Relaxed surfaces of ErHf3Ru4 (Im-3m)

Miller indices refer to the conventional cell with roughly a = 6.5 Å. A slab's termination, or an adsorbate's site, needn't be the most stable one. Unless it was free, the lattice is the bulk crystal's, which may come from another functional.

A (110) slab (3 Er, 9 Hf and 12 Ru atoms), relaxed in r2SCAN with the first 8 atoms held:
24
Lattice="5.6375 0 0 -1.8792 5.315 0 0 0 26.7874" pbc="T T F"
Ru 0.94 1.329 12.243
Hf 3.758 1.329 12.243
Hf 0 3.986 12.243
Ru 2.819 3.986 12.243
Hf 0 0 14.544
Ru 2.819 0 14.544
Ru -0.94 2.658 14.544
Er 1.879 2.658 14.544
Hf 3.748 1.336 7.68
Hf 0.01 3.979 7.68
Ru 0.971 1.373 7.755
Ru 2.788 3.942 7.755
Er 0 0 9.94
Ru 2.819 0 9.934
Ru -0.94 2.658 9.934
Hf 1.879 2.658 9.926
Ru 0.932 1.318 16.849
Ru 2.827 3.997 16.849
Hf 3.793 1.304 16.862
Hf -0.035 4.011 16.862
Ru 2.819 0 18.955
Ru -0.94 2.658 18.955
Hf 1.879 2.658 19.002
Er 0 0 19.352

A (211) slab (4 Er, 12 Hf and 16 Ru atoms), relaxed in r2SCAN:
32
Lattice="5.6375 0 0 0 9.2059 0 0 0 25.9101" pbc="T T F"
Hf 0.052 2.376 7.904
Ru 3.041 2.453 7.928
Er 3.73 9.068 8.737
Hf 3.729 4.643 9.009
Ru 0.892 0.126 9.119
Ru 0.922 4.5 9.076
Hf 1.793 6.907 10.289
Ru 4.609 6.889 10.328
Hf 1.958 2.268 10.353
Ru 4.707 2.274 10.358
Ru 2.827 4.604 11.631
Ru 2.837 9.173 11.577
Hf 5.598 9.202 11.573
Er 0.003 4.583 11.659
Ru 0.939 6.895 12.921
Hf 3.745 6.894 12.895
Ru 0.94 2.292 12.989
Hf 3.771 2.291 13.015
Ru 4.69 0.002 14.279
Hf 1.918 4.599 14.337
Ru 4.68 4.57 14.333
Er 1.876 9.186 14.251
Hf 0.086 2.304 15.621
Ru 2.907 2.286 15.582
Ru 2.81 6.876 15.552
Hf 5.558 6.871 15.557
Ru 0.987 4.729 16.791
Ru 0.958 9.103 16.834
Hf 3.787 0.04 16.901
Er 3.787 4.465 17.173
Hf 1.827 6.979 18.006
Ru 4.475 7.056 17.982

A (321) slab (6 Er, 18 Hf and 24 Ru atoms), relaxed in r2SCAN with the first 16 atoms held:
48
Lattice="5.6375 0 0 -1.8792 14.0623 0 0 0 24.8487" pbc="T T F"
Hf 1.879 5.524 11.12
Ru 4.698 5.524 11.12
Ru 0.94 12.556 11.12
Hf 3.758 12.556 11.12
Er 0 3.013 11.989
Ru 2.819 3.013 11.989
Ru -0.94 10.044 11.989
Hf 1.879 10.044 11.989
Ru 0.94 0.502 12.859
Hf 3.758 0.502 12.859
Hf 0 7.533 12.859
Ru 2.819 7.533 12.859
Ru 0.94 5.022 13.729
Hf 3.758 5.022 13.729
Er 0 12.053 13.729
Ru 2.819 12.053 13.729
Ru -0.688 8.461 7.848
Hf 1.835 8.538 7.84
Hf -0.005 1.569 7.867
Ru 2.96 1.561 7.914
Er 1.859 12.969 8.304
Hf -0.004 6 8.529
Ru 2.703 6.05 8.644
Ru -0.995 13.152 8.699
Ru 0.876 3.51 9.362
Hf 3.678 3.541 9.358
Ru 2.722 10.515 9.442
Hf -0.082 10.555 9.377
Hf 1.932 0.969 10.263
Ru 4.698 0.979 10.266
Ru 0.945 8.03 10.288
Er 3.777 8.024 10.274
Hf 1.901 2.499 14.575
Ru 4.687 2.477 14.586
Ru 0.931 9.525 14.572
Hf 3.714 9.55 14.571
Ru 2.905 0.005 15.419
Ru -0.84 7.062 15.406
Hf 0.067 0.014 15.467
Er 1.997 6.988 15.651
Ru 2.898 4.364 16.161
Hf -0.032 4.464 16.246
Ru -0.895 11.448 16.245
Hf 1.891 11.604 16.317
Ru 0.832 2.094 16.906
Hf -0.028 9.117 17.004
Ru 2.641 9.306 16.997
Er 3.716 1.883 17.264

A (100) slab (4 Er, 12 Hf and 16 Ru atoms), relaxed in r2SCAN:
32
Lattice="6.5096 0 0 0 6.5096 0 0 0 28.2991" pbc="T T F"
Ru 4.764 1.745 7.99
Ru 1.745 4.764 7.99
Er 0 0 9.085
Hf 3.255 0 9.305
Hf 0 3.255 9.305
Hf 3.255 3.255 9.305
Ru 1.615 1.615 10.875
Ru 4.906 1.603 10.936
Ru 1.603 4.906 10.936
Ru 4.895 4.895 10.875
Hf 0 0 12.48
Hf 3.255 0 12.522
Hf 0 3.255 12.522
Er 3.255 3.255 12.536
Ru 1.625 1.625 14.141
Ru 4.884 4.884 14.141
Ru 4.88 1.629 14.158
Ru 1.629 4.88 14.158
Er 0 0 15.763
Hf 3.255 0 15.777
Hf 0 3.255 15.777
Hf 3.255 3.255 15.819
Ru 4.87 1.64 17.424
Ru 1.651 1.651 17.363
Ru 1.64 4.87 17.424
Ru 4.858 4.858 17.363
Hf 0 0 18.994
Hf 3.255 0 18.994
Hf 0 3.255 18.994
Er 3.255 3.255 19.214
Ru 1.51 1.51 20.309
Ru 5 5 20.309
